Relaxed point defects in In7AlAs8 (F-43m)

Each is one defect in a periodic cell, named by the atoms that it adds and removes. Nearby atoms may have rearranged, and its site needn't be the most stable one. Unless it was free, the lattice is the bulk crystal's, which may come from another functional.

As in place of one In atom (Al8As65In55, charge +2), relaxed in r2SCAN+rVV10:
128
Lattice="-12.0546 0 12.0546 0 12.0546 12.0546 -12.0546 12.0546 0" pbc="T T T"
As 0.001 0 -0.001
In -6.028 6.029 -0.001
As -1.433 1.43 1.431
As -10.626 10.621 1.434
As -4.499 4.497 1.507
As -7.555 7.552 1.513
As -4.496 1.506 4.496
As -1.507 4.496 4.497
As -10.542 7.55 4.501
As -7.551 10.542 4.502
As -7.464 4.585 4.59
As -4.579 7.471 4.579
As -13.494 10.611 4.613
As -10.606 13.5 4.604
In -6.029 0.006 6.028
In -12.058 6.028 6.028
Al -6.028 6.039 6.026
In -9.048 9.046 6.043
Al -12.056 12.066 6.049
In -15.066 15.064 6.039
As -4.59 4.587 7.462
As -13.558 7.535 7.537
As -7.474 7.472 7.474
As -16.579 10.554 7.532
As -10.616 10.615 7.469
As -13.504 13.5 7.479
As -7.539 13.555 7.539
As -10.558 16.574 7.534
As -7.56 1.506 7.56
As -10.546 4.498 7.554
As -1.512 7.553 7.556
As -4.503 10.543 7.551
In -9.045 6.038 9.046
In -12.048 9.045 9.042
In -6.042 9.046 9.049
In -9.046 12.043 9.046
In -15.066 12.054 9.044
In -18.066 15.063 9.041
In -12.061 15.064 9.047
In -15.065 18.061 9.045
As -7.555 4.496 10.545
As -4.499 7.553 10.543
As -13.558 10.548 10.549
As -10.547 13.56 10.547
As -10.624 1.431 10.62
As -13.496 4.611 10.612
As -16.573 7.534 10.551
As -10.606 7.477 10.607
As -19.5 10.611 10.618
As -7.472 10.613 10.616
As -1.434 10.623 10.623
As -16.631 13.5 10.607
As -4.605 13.501 10.606
As -13.496 16.635 10.615
As -7.535 16.574 10.555
As -10.61 19.506 10.611
In -15.064 15.064 12.049
In -6.028 6.029 12.054
Al -12.056 6.06 12.052
In -15.066 9.046 12.057
In -9.043 9.045 12.05
Al -18.063 12.065 12.054
In -12.056 12.058 12.054
Al -6.052 12.067 12.054
In -21.095 15.072 12.121
In -9.047 15.065 12.06
Al -12.058 18.069 12.055
In -15.074 21.094 12.125
As -10.615 4.611 13.491
As -13.502 7.478 13.5
As -16.639 10.614 13.491
As -4.613 10.615 13.491
As -19.507 13.5 13.503
As -7.48 13.501 13.503
As -10.617 16.637 13.493
As -13.503 19.504 13.502
As -7.536 7.534 13.557
As -10.551 10.549 13.557
As -13.562 13.56 13.563
As -16.577 16.574 13.553
In -15.062 6.037 15.062
In -18.064 9.046 15.06
In -12.058 9.045 15.065
In -15.064 12.043 15.062
In -21.093 12.117 15.073
In -9.044 12.054 15.065
In -24.037 15.071 15.067
In -18.078 15.083 15.081
In -12.047 15.064 15.063
In -6.039 15.063 15.066
In -21.083 18.08 15.079
In -15.083 18.072 15.082
In -9.045 18.06 15.064
In -18.085 21.084 15.08
In -12.124 21.09 15.076
In -15.071 24.032 15.071
As -10.552 7.534 16.571
As -13.494 10.612 16.637
As -7.532 10.553 16.577
As -10.607 13.5 16.631
As -16.572 13.555 16.569
As -19.52 16.643 16.645
As -13.554 16.573 16.574
As -16.639 19.525 16.638
In -12.055 6.029 18.081
In -15.061 9.045 18.066
In -18.083 12.063 18.082
Al -12.058 12.066 18.059
In -21.082 15.083 18.087
In -15.085 15.084 18.075
In -9.042 15.062 18.068
Al -18.087 18.094 18.082
In -21.086 21.085 18.077
In -15.082 21.083 18.087
As -10.62 10.614 19.496
As -13.506 13.502 19.504
As -16.649 16.646 19.515
As -19.531 19.526 19.528
In -15.073 12.119 21.091
In -18.086 15.084 21.08
In -12.125 15.073 21.092
In -21.086 18.074 21.085
In -15.083 18.081 21.081
In -24.041 21.094 21.092
In -18.079 21.084 21.085
In -21.095 24.031 21.093
In -15.069 15.072 24.038
In -21.093 21.093 24.043

As in place of one Al atom (Al7As65In56, charge +2), relaxed in r2SCAN+rVV10:
128
Lattice="-12.0546 0 12.0546 0 12.0546 12.0546 -12.0546 12.0546 0" pbc="T T T"
In 0 0.001 0
In -3.014 3.015 0.004
In -6.028 6.029 0.035
In -9.036 9.036 0
As -1.506 1.502 1.509
As -4.52 4.514 1.515
As -7.541 7.535 1.519
As -10.551 10.546 1.502
In 0.001 3.015 3.015
In -3.019 6.033 3.021
In -12.054 9.038 3.018
In -9.039 12.046 3.017
As -4.515 1.511 4.515
As -1.513 4.513 4.519
As -10.539 7.535 4.516
As -7.537 10.536 4.52
As -7.465 4.587 4.593
As -4.582 7.469 4.585
As -13.498 10.609 4.58
As -10.606 13.5 4.572
In -6.028 0.031 6.027
In -12.024 6.028 6.03
Al -6.03 6.037 6.028
In -0.033 6.027 6.028
In -9.041 9.036 6.042
In -3.015 9.034 6.017
In -6.029 12.022 6.031
Al -12.057 12.065 6.035
In -15.075 15.071 6.042
In -15.034 9.072 6.084
In -9.069 15.035 6.084
As -7.538 1.51 7.54
As -10.542 4.514 7.536
As -4.593 4.588 7.462
As -13.534 7.531 7.538
As -7.474 7.469 7.474
As -1.516 7.533 7.542
As -4.519 10.537 7.538
As -16.578 10.575 7.531
As -10.615 10.614 7.46
As -13.504 13.502 7.472
As -7.533 13.531 7.537
As -10.578 16.574 7.53
In -12.051 3.013 9.041
In -9.036 6.032 9.038
In -6.04 9.035 9.041
In -3.015 12.045 9.041
In -18.066 15.07 9.034
In -15.072 18.059 9.038
In -15.036 6.076 9.074
In -18.024 9.068 9.071
In -12.03 9.055 9.052
In -9.055 12.025 9.055
In -15.055 12.071 9.054
In -6.08 15.036 9.073
In -12.077 15.056 9.058
In -9.071 18.021 9.073
As -10.544 1.499 10.545
As -7.535 4.513 10.541
As -4.515 7.534 10.539
As -10.547 13.558 10.548
As -13.493 4.573 10.616
As -16.573 7.529 10.576
As -10.604 7.468 10.606
As -13.559 10.546 10.551
As -1.5 10.544 10.551
As -19.528 10.605 10.609
As -7.462 10.611 10.615
As -16.638 13.5 10.607
As -4.568 13.499 10.61
As -13.495 16.644 10.617
As -7.529 16.574 10.579
As -10.603 19.533 10.605
In -6.028 6.028 12.024
In -9.052 9.054 12.033
In -15.053 15.055 12.034
In -9.039 3.013 12.052
Al -12.055 6.05 12.055
In -3.016 9.038 12.054
In -15.059 9.054 12.079
Al -18.075 12.062 12.052
In -12.057 12.056 12.057
Al -6.039 12.064 12.056
In -9.058 15.057 12.078
Al -12.057 18.09 12.055
As -10.614 4.575 13.492
As -13.506 7.467 13.505
As -7.536 7.53 13.534
As -16.65 10.611 13.495
As -4.58 10.61 13.496
As -19.539 13.498 13.502
As -7.472 13.502 13.504
As -16.58 16.573 13.532
As -10.618 16.647 13.494
As -13.507 19.534 13.507
As -10.552 10.546 13.559
As -13.564 13.558 13.567
In -9.07 6.074 15.037
In -6.081 9.071 15.033
In -18.025 15.033 15.04
In -15.036 18.019 15.038
In -18.068 9.035 15.072
In -12.077 9.052 15.058
In -15.057 12.023 15.058
In -9.054 12.071 15.056
In -12.031 15.056 15.055
In -6.041 15.071 15.076
In -9.038 18.06 15.074
In -15.07 24.103 15.071
As -10.575 7.527 16.572
As -13.496 10.608 16.649
As -7.531 10.574 16.575
As -16.576 13.528 16.579
As -10.605 13.5 16.64
As -19.532 16.628 16.631
As -13.531 16.572 16.582
As -16.626 19.536 16.627
In -9.071 9.067 18.021
In -15.039 15.034 18.029
Al -12.054 12.061 18.073
In -9.034 15.07 18.07
As -18.078 18.084 18.08
As -10.609 10.606 19.525
As -13.501 13.497 19.54
As -16.63 16.629 19.535
As -19.533 19.531 19.532
In -24.104 21.09 21.091
In -21.091 24.098 21.091
